Relaxed crystal structures

Ni2Ge3O8 (P21/c), relaxed in r2SCAN+U:
{"group": "P2_1/c", "cell": {"a": 5.834, "b": 4.794, "c": 10.256, "beta": 86.38}, "sites": [["Ge", "2a", 0, 0, 0], ["Ni", "4e", 0.2636, 1.0027, 0.2649], ["Ge", "4e", 0.249, 0.4391, 0.0874], ["O", "4e", 0.2313, 0.8007, 0.0837], ["O", "4e", 0.2181, 0.2312, 0.435], ["O", "4e", 0, 0.2364, 0.1545], ["O", "4e", 0.4644, 0.307, 0.1746]]}
